Relaxed point defects in Cu3AlIn2Te6 (I-42d)

Each is one defect in a periodic cell, named by the atoms that it adds and removes. Nearby atoms may have rearranged, and its site needn't be the most stable one. Unless it was free, the lattice is the bulk crystal's, which may come from another functional.

One interstitial H atom (Al8Cu24HIn16Te48, charge +1), loosely relaxed in r2SCAN+rVV10:
97
Lattice="0 12.2725 0 12.2725 6.1362 0 3.0681 -3.0681 -18.3975" pbc="T T T"
Te 4.704 1.691 -16.976
Te 10.821 1.669 -16.957
Te 7.605 4.459 -16.967
Te 13.715 4.457 -16.969
Te 4.674 7.781 -16.993
Te 10.827 7.81 -16.953
Te 7.612 10.598 -16.97
Te 13.733 10.592 -16.959
In 2.977 0.111 -15.477
Cu 6.123 3.102 -15.379
Cu 12.267 3.07 -15.368
In 3.069 6.125 -15.395
In 9.216 6.129 -15.401
Cu 6.208 9.115 -15.438
Cu 12.281 9.206 -15.365
In 9.229 12.252 -15.392
Te 4.576 10.481 -14.026
Te 7.512 1.58 -13.85
Te 4.8 4.609 -13.802
Te 10.935 4.601 -13.806
Te 7.492 7.645 -13.797
Te 13.601 7.687 -13.77
Te 10.942 10.73 -13.799
Te 13.592 13.785 -13.821
H 5.493 11.547 -12.936
In 3.07 3.101 -12.217
In 9.223 3.089 -12.197
Cu 6.144 6.124 -12.239
Cu 12.26 6.128 -12.24
In 9.232 9.177 -12.238
Cu 12.267 12.266 -12.237
In 2.961 9.092 -12.094
Cu 6.444 0.306 -11.965
Te 4.648 1.433 -10.592
Te 7.588 4.741 -10.635
Te 13.704 4.753 -10.625
Te 4.708 7.505 -10.624
Te 10.823 7.524 -10.636
Te 7.633 10.819 -10.61
Te 13.721 10.882 -10.638
Te 10.822 13.668 -10.645
Cu 3.051 -0.014 -9.174
Al 6.144 3.09 -9.153
Cu 3.063 6.132 -9.191
Cu 9.202 6.135 -9.196
Al 6.121 9.196 -9.151
Al 12.272 9.204 -9.187
Cu 9.216 12.28 -9.19
Al 12.257 15.337 -9.169
Te 1.664 1.607 -7.741
Te 4.459 4.537 -7.73
Te 10.592 4.531 -7.739
Te 1.669 7.742 -7.747
Te 7.811 7.739 -7.742
Te 4.458 10.667 -7.732
Te 10.604 10.665 -7.745
Te 7.811 13.876 -7.743
Cu 3.066 3.062 -6.159
Cu 9.204 3.064 -6.158
In 6.137 6.14 -6.155
In 12.266 6.136 -6.159
Cu 3.062 9.198 -6.158
Cu 9.207 9.205 -6.163
In 6.138 12.276 -6.157
In 12.271 12.273 -6.162
Te 4.597 1.731 -4.594
Te 1.536 4.402 -4.603
Te 7.674 4.402 -4.6
Te 4.596 7.869 -4.594
Te 10.732 7.868 -4.594
Te 1.537 10.541 -4.6
Te 7.679 10.541 -4.602
Te 10.736 14.003 -4.595
Cu 6.137 9.21 -3.053
Cu 6.137 3.069 -3.049
In 3.069 6.128 -3.029
In 9.202 6.132 -3.024
Cu 12.27 9.209 -3.05
In 3.068 12.268 -3.024
In 9.205 12.27 -3.023
Cu 12.271 15.346 -3.049
Te 1.391 1.613 -1.458
Te 4.743 4.518 -1.455
Te 1.394 7.744 -1.467
Te 7.523 7.745 -1.461
Te 4.748 10.659 -1.457
Te 10.876 10.655 -1.454
Te 7.533 13.887 -1.457
Te 10.875 16.792 -1.454
Al 3.073 3.055 -0.024
Cu 6.142 6.127 -0.014
Cu 12.266 6.14 -0.021
Al 3.082 9.183 -0.034
Al 9.19 9.203 -0.025
Cu 6.153 12.263 -0.016
Cu 12.271 12.275 -0.019
Al 9.206 15.334 -0.011

One interstitial H atom (Al8Cu24HIn16Te48, charge -1), loosely relaxed in r2SCAN+rVV10:
97
Lattice="0 12.2725 0 12.2725 6.1362 0 3.0681 -3.0681 -18.3975" pbc="T T T"
Al 11.849 12.003 -17.98
Te 4.719 1.676 -16.961
Te 10.789 1.949 -16.958
Te 13.75 4.509 -16.969
Te 4.652 7.839 -16.958
Te 10.822 7.863 -16.964
Te 7.576 10.587 -16.997
Te 7.556 4.51 -16.943
Te 13.818 10.531 -16.909
H 10.828 11.209 -16.946
In 9.451 12.175 -15.621
In 3.103 0.013 -15.391
In 3.09 6.125 -15.377
In 9.226 6.167 -15.406
Cu 6.142 9.211 -15.375
Cu 6.196 3.021 -15.331
Cu 12.304 3.182 -15.317
Cu 12.341 9.17 -15.319
Te 7.582 1.413 -13.902
Te 4.83 4.585 -13.803
Te 10.919 4.653 -13.758
Te 13.641 7.623 -13.763
Te 7.487 7.682 -13.812
Te 4.814 10.738 -13.801
Te 10.989 10.721 -13.768
Te 13.613 13.819 -13.823
Cu 6.176 0.027 -12.281
In 9.167 3.021 -12.285
Cu 6.149 6.141 -12.252
In 3.083 3.073 -12.223
Cu 12.274 6.144 -12.189
In 3.065 9.21 -12.237
In 9.204 9.229 -12.233
Cu 12.293 12.293 -12.232
Te 4.701 1.393 -10.663
Te 7.601 4.722 -10.67
Te 4.683 7.536 -10.661
Te 10.81 13.677 -10.658
Te 13.735 4.728 -10.63
Te 10.805 7.555 -10.639
Te 7.585 10.882 -10.647
Te 13.745 10.882 -10.644
Cu 3.086 0.005 -9.211
Al 6.14 3.07 -9.21
Cu 3.084 6.143 -9.202
Cu 9.198 6.126 -9.221
Al 6.129 9.208 -9.203
Al 12.273 9.218 -9.201
Cu 9.206 12.272 -9.204
Al 12.262 15.334 -9.199
Te 1.662 1.603 -7.769
Te 4.47 4.523 -7.754
Te 10.598 4.53 -7.758
Te 1.664 7.738 -7.757
Te 7.804 7.739 -7.772
Te 7.807 13.887 -7.758
Te 4.453 10.656 -7.744
Te 10.599 10.66 -7.745
Cu 3.04 3.073 -6.184
Cu 9.197 3.075 -6.164
In 6.144 6.136 -6.177
In 12.262 6.142 -6.17
Cu 3.025 9.214 -6.155
Cu 9.209 9.175 -6.17
In 6.128 12.282 -6.182
In 12.259 12.282 -6.165
Te 4.561 1.725 -4.623
Te 1.525 4.406 -4.602
Te 7.68 4.429 -4.599
Te 10.705 7.826 -4.574
Te 4.583 7.857 -4.628
Te 1.487 10.535 -4.575
Te 7.68 10.55 -4.633
Te 10.738 14.021 -4.598
Cu 6.099 3.091 -3.103
Cu 6.125 9.216 -3.105
Cu 12.256 9.191 -3.056
In 3.058 6.145 -3.019
In 3.043 12.27 -3.018
In 9.199 12.287 -3.031
Cu 12.18 15.408 -2.97
In 9.255 6.058 -2.912
Te 4.735 4.533 -1.462
Te 1.376 7.765 -1.471
Te 7.538 7.799 -1.501
Te 4.704 10.618 -1.483
Te 10.876 10.671 -1.466
Te 7.449 13.846 -1.547
Te 1.354 1.589 -1.448
Te 10.696 16.627 -1.278
Cu 6.065 6.256 -0.067
Cu 6.09 12.243 -0.074
Cu 12.179 18.336 -0.055
Al 3.057 3.051 -0.025
Cu 0.044 6.114 -0.028
Al 3.021 9.22 -0.002
Al 9.189 9.235 -0.006

One interstitial H atom (Al8Cu24HIn16Te48, atomic moments summing to 0.6 μB), loosely relaxed in r2SCAN+rVV10:
97
Lattice="0 12.2725 0 12.2725 6.1362 0 3.0681 -3.0681 -18.3975" pbc="T T T"
Al 6.133 -0.005 -18.393
Al 12.272 12.26 -18.394
Te 7.604 4.451 -16.958
Te 13.677 4.458 -17.025
Te 4.659 7.749 -17.029
Te 10.809 7.816 -16.962
Te 13.739 10.59 -16.956
Te 10.804 1.648 -16.945
Te 4.681 1.658 -16.935
Te 7.593 10.611 -16.939
Cu 6.164 9.088 -15.476
In 2.983 -0.007 -15.446
Cu 6.134 3.078 -15.364
Cu 12.28 3.06 -15.387
In 3.065 6.136 -15.377
In 9.208 6.137 -15.386
Cu 12.28 9.204 -15.369
In 9.193 12.275 -15.336
Te 4.522 10.415 -14.085
Te 7.553 1.641 -13.77
Te 4.799 4.603 -13.803
Te 11.01 4.658 -13.838
Te 7.46 7.645 -13.808
Te 13.63 7.686 -13.794
Te 10.909 10.697 -13.792
Te 13.528 13.73 -13.818
H 5.678 11.741 -12.949
In 3.101 3.062 -12.212
In 9.292 3.162 -12.226
Cu 6.136 6.117 -12.231
Cu 12.302 6.158 -12.225
In 2.961 9.107 -12.209
In 9.172 9.183 -12.22
Cu 12.231 12.216 -12.218
Cu 6.47 0.305 -11.936
Te 4.687 1.429 -10.571
Te 7.596 4.742 -10.636
Te 13.732 4.733 -10.638
Te 4.682 7.533 -10.65
Te 10.818 7.534 -10.646
Te 7.668 10.857 -10.552
Te 13.736 10.864 -10.643
Te 10.824 13.683 -10.647
Cu 3.072 -0.027 -9.19
Al 6.143 3.096 -9.159
Cu 3.069 6.134 -9.201
Cu 9.2 6.141 -9.202
Al 6.124 9.206 -9.179
Al 12.275 9.2 -9.193
Cu 9.257 12.306 -9.162
Al 12.271 15.339 -9.182
Te 1.667 1.59 -7.756
Te 4.47 4.549 -7.721
Te 10.595 4.528 -7.746
Te 1.667 7.736 -7.746
Te 7.798 7.738 -7.745
Te 4.467 10.659 -7.726
Te 10.63 10.668 -7.725
Te 7.811 13.884 -7.733
Cu 3.07 3.047 -6.177
Cu 9.198 3.074 -6.156
In 12.261 6.137 -6.169
Cu 3.045 9.202 -6.162
Cu 9.204 9.199 -6.173
In 6.142 12.276 -6.161
In 6.129 6.154 -6.147
In 12.292 12.265 -6.146
Te 4.598 1.725 -4.594
Te 1.55 4.379 -4.6
Te 7.668 4.409 -4.597
Te 4.578 7.874 -4.588
Te 10.729 7.865 -4.594
Te 1.532 10.549 -4.596
Te 7.68 10.542 -4.603
Te 10.735 14 -4.602
Cu 6.121 9.222 -3.062
Cu 12.268 15.34 -3.053
Cu 6.13 3.074 -3.049
In 3.072 6.111 -3.026
In 9.196 6.133 -3.021
Cu 12.263 9.212 -3.046
In 3.062 12.274 -3.015
In 9.197 12.281 -3.021
Te 1.386 7.715 -1.478
Te 7.495 7.739 -1.479
Te 10.863 10.662 -1.455
Te 7.525 13.891 -1.451
Te 10.863 16.785 -1.461
Te 1.392 1.62 -1.449
Te 4.74 4.514 -1.441
Te 4.737 10.666 -1.449
Cu 0.005 6.122 -0.001
Cu 6.147 6.121 -0.002
Cu 12.253 6.139 -0.034
Al 3.07 9.158 -0.042
Al 9.155 9.207 -0.046
Cu 6.128 12.286 0
